Relaxed structures: Pt7ZnSi2

Films of Pt7ZnSi2 with (100) faces were cut to different thicknesses. Each has the bulk's composition, and bare surfaces. Indices refer to the conventional cell of the ordered crystal (I4/mmm). The in-plane lattice was held at the bulk's, and all atoms relaxed.

Pt7ZnSi2 (I4/mmm), relaxed in PBEsol:
{"group": "I4/mmm", "cell": {"a": 3.947, "c": 19.286}, "sites": [["Pt", "2a", 0, 0, 0], ["Pt", "4d", 0, 0.5, 0.25], ["Pt", "8g", 0, 0.5, 0.1015], ["Si", "4e", 0, 0, 0.1737], ["Zn", "2b", 0, 0, 0.5]]}

The (100) surface of Pt7ZnSi2 (I4/mmm), 3.9 Å film, relaxed in r2SCAN:
20
Lattice="3.959 0 0 0 19.4097 0 0 0 14.974" pbc="T T F"
Pt 0 4.754 6.346
Pt 0 14.656 6.346
Pt 0 1.982 6.557
Si 1.98 6.189 6.577
Pt 0 7.547 6.55
Pt 1.98 9.705 6.556
Pt 0 11.862 6.55
Si 1.98 13.22 6.577
Pt 0 17.428 6.557
Zn 1.98 0 6.782
Zn 0 9.705 8.192
Pt 0 0 8.418
Pt 1.98 2.157 8.424
Si 0 3.515 8.397
Pt 1.98 7.723 8.417
Pt 1.98 11.687 8.417
Si 0 15.894 8.397
Pt 1.98 17.252 8.424
Pt 1.98 4.951 8.628
Pt 1.98 14.458 8.628

The (100) surface of Pt7ZnSi2 (I4/mmm), 3.9 Å film, relaxed in PBEsol:
20
Lattice="3.9468 0 0 0 19.2857 0 0 0 14.974" pbc="T T F"
Pt 0 4.761 6.395
Pt 0 14.525 6.395
Pt 0 1.985 6.546
Si 1.974 6.184 6.545
Si 1.974 13.101 6.545
Pt 0 17.301 6.546
Pt 0 7.556 6.574
Pt 1.974 9.643 6.592
Pt 0 11.729 6.574
Zn 1.974 0 6.709
Zn 0 9.643 8.265
Pt 0 0 8.383
Pt 1.974 2.086 8.4
Si 0 3.459 8.429
Pt 1.974 7.658 8.428
Pt 1.974 11.628 8.428
Si 0 15.827 8.429
Pt 1.974 17.199 8.4
Pt 1.974 4.882 8.579
Pt 1.974 14.404 8.579

The (100) surface of Pt7ZnSi2 (I4/mmm), 5.9 Å film, relaxed in r2SCAN:
30
Lattice="3.959 0 0 0 19.4097 0 0 0 16.9481" pbc="T T F"
Pt 0.001 4.936 6.49
Si 1.98 6.324 6.462
Si 1.98 13.086 6.462
Pt 0.001 14.473 6.49
Pt 0.001 2.032 6.591
Pt 0.001 7.749 6.576
Pt 1.98 9.705 6.581
Pt 0.001 11.661 6.576
Pt 0.001 17.378 6.591
Zn 1.98 0 6.707
Pt 0.001 0 8.474
Pt 1.98 2.038 8.474
Si 0.001 3.468 8.474
Pt 1.98 4.844 8.474
Pt 1.98 7.686 8.474
Zn 0.001 9.705 8.474
Pt 1.98 11.724 8.474
Pt 1.98 14.566 8.474
Si 0.001 15.941 8.474
Pt 1.98 17.371 8.474
Zn 1.98 0 10.241
Pt 0.001 2.032 10.357
Pt 0.001 7.749 10.372
Pt 1.98 9.705 10.367
Pt 0.001 11.661 10.372
Pt 0.001 17.378 10.357
Pt 0.001 4.936 10.458
Si 1.98 6.324 10.486
Si 1.98 13.086 10.486
Pt 0.001 14.473 10.458

The (100) surface of Pt7ZnSi2 (I4/mmm), 5.9 Å film, relaxed in PBEsol:
30
Lattice="3.9468 0 0 0 19.2857 0 0 0 16.9481" pbc="T T F"
Pt 0.001 4.896 6.497
Si 1.974 6.28 6.451
Si 1.974 13.005 6.451
Pt 0.001 14.39 6.497
Pt 0.001 2.004 6.596
Pt 0.001 7.708 6.594
Pt 1.974 9.643 6.604
Pt 0.001 11.578 6.594
Pt 0.001 17.282 6.596
Zn 1.974 0 6.683
Pt 0.001 0 8.474
Pt 1.974 2.01 8.474
Si 0.001 3.441 8.474
Pt 1.974 4.809 8.474
Pt 1.974 7.623 8.474
Zn 0.001 9.643 8.474
Pt 1.974 11.663 8.474
Pt 1.974 14.477 8.474
Si 0.001 15.845 8.474
Pt 1.974 17.276 8.474
Zn 1.974 0 10.265
Pt 1.974 9.643 10.344
Pt 0.001 2.004 10.353
Pt 0 7.708 10.354
Pt 0 11.578 10.354
Pt 0.001 17.282 10.353
Pt 0.001 4.896 10.451
Si 1.974 6.28 10.497
Si 1.974 13.005 10.497
Pt 0.001 14.39 10.451

The (100) surface of Pt7ZnSi2 (I4/mmm), 7.9 Å film, relaxed in r2SCAN:
40
Lattice="3.959 0 0 0 19.4097 0 0 0 18.9221" pbc="T T F"
Pt 0.001 4.968 6.489
Si 1.98 6.361 6.473
Si 1.98 13.048 6.473
Pt 0.001 14.441 6.489
Zn 1.98 0 6.621
Pt 0.001 1.965 6.565
Pt 0.001 7.76 6.61
Pt 0.001 11.65 6.61
Pt 0.001 17.445 6.565
Pt 1.98 9.705 6.67
Si 0.001 3.446 8.389
Si 0.001 15.964 8.389
Pt 0.001 0 8.463
Pt 1.98 2.009 8.466
Pt 1.98 4.85 8.467
Pt 1.98 7.678 8.545
Zn 0.001 9.705 8.54
Pt 1.98 11.732 8.545
Pt 1.98 14.56 8.467
Pt 1.98 17.401 8.466
Zn 1.98 0 10.382
Pt 0.001 2.027 10.377
Pt 0.001 17.383 10.377
Pt 0.001 4.855 10.456
Si 1.98 6.259 10.533
Pt 0.001 7.696 10.456
Pt 1.98 9.705 10.459
Pt 0.001 11.713 10.456
Si 1.98 13.15 10.533
Pt 0.001 14.555 10.456
Pt 0.001 0 12.252
Pt 1.98 1.945 12.312
Zn 0.001 9.705 12.301
Pt 1.98 17.465 12.312
Si 0.001 3.344 12.449
Pt 1.98 4.737 12.433
Pt 1.98 7.74 12.357
Pt 1.98 11.67 12.357
Pt 1.98 14.673 12.433
Si 0.001 16.066 12.449

The (100) surface of Pt7ZnSi2 (I4/mmm), 7.9 Å film, relaxed in PBEsol:
40
Lattice="3.9468 0 0 0 19.2857 0 0 0 18.9221" pbc="T T F"
Pt 0.001 4.936 6.498
Si 1.974 6.326 6.461
Si 1.974 12.96 6.461
Pt 0.001 14.35 6.498
Zn 1.974 0 6.616
Pt 0.001 1.941 6.576
Pt 0.001 7.725 6.632
Pt 0.001 11.56 6.632
Pt 0.001 17.345 6.576
Pt 1.974 9.643 6.685
Si 0.001 3.425 8.393
Si 0.001 15.86 8.393
Pt 0.001 0 8.475
Pt 1.974 1.989 8.47
Pt 1.974 4.824 8.468
Pt 1.974 7.629 8.545
Pt 1.974 11.657 8.545
Pt 1.974 14.462 8.468
Pt 1.974 17.297 8.47
Zn 0.001 9.643 8.557
Zn 1.974 0 10.365
Pt 0.001 2.014 10.377
Pt 1.974 9.643 10.448
Pt 0.001 17.272 10.377
Pt 0.001 4.819 10.454
Si 1.974 6.218 10.529
Pt 0.001 7.654 10.452
Pt 0.001 11.632 10.452
Si 1.974 13.068 10.529
Pt 0.001 14.467 10.454
Pt 0.001 0 12.237
Pt 1.974 1.918 12.29
Pt 1.974 7.702 12.346
Zn 0.001 9.643 12.306
Pt 1.974 11.584 12.346
Pt 1.974 17.368 12.29
Pt 1.974 4.707 12.424
Pt 1.974 14.579 12.424
Si 0.001 3.317 12.462
Si 0.001 15.969 12.462
